Relaxed structures: Fm-3m Ag(100) on Fm-3m Au(100)

1 cell of Ag(100) on 1 of Au(100), with [01-1] along [011]; the film is strained by +0.7% and +0.7% in the plane and −1.1% along its normal. The learned potential PET-MAD placed the film on the substrate, for up to three pairs of terminations. DFT then relaxed up to 6 Å on each side of the interface, with the rest of the substrate held and the rest of the film rigid, and the same atoms of each slab alone.

The interface (Ag6Au6), relaxed in r2SCAN+rVV10:
12
Lattice="2.9074 0 0 0 2.9074 0 0 0 35.84" pbc="T T F"
Au 1.456 1.448 6.73
Au 0.001 2.9 8.767
Au 1.46 1.457 10.834
Au 0.008 2.906 12.884
Au 1.463 1.446 14.928
Au 0.012 2.894 16.971
Ag 1.467 1.435 19.004
Ag 0.016 2.884 21.019
Ag 1.47 1.428 23.045
Ag 0.017 2.88 25.082
Ag 1.468 1.424 27.111
Ag 0.013 2.88 29.097

The strained slab of Fm-3m Ag(100) alone (Ag6), relaxed in r2SCAN+rVV10:
6
Lattice="2.9074 0 0 0 2.9074 0 0 0 24" pbc="T T F"
Ag 1.473 1.419 6.978
Ag 0.019 2.873 8.948
Ag 1.474 1.419 10.967
Ag 0.021 2.872 13.01
Ag 1.471 1.416 15.039
Ag 0.016 2.872 17.024
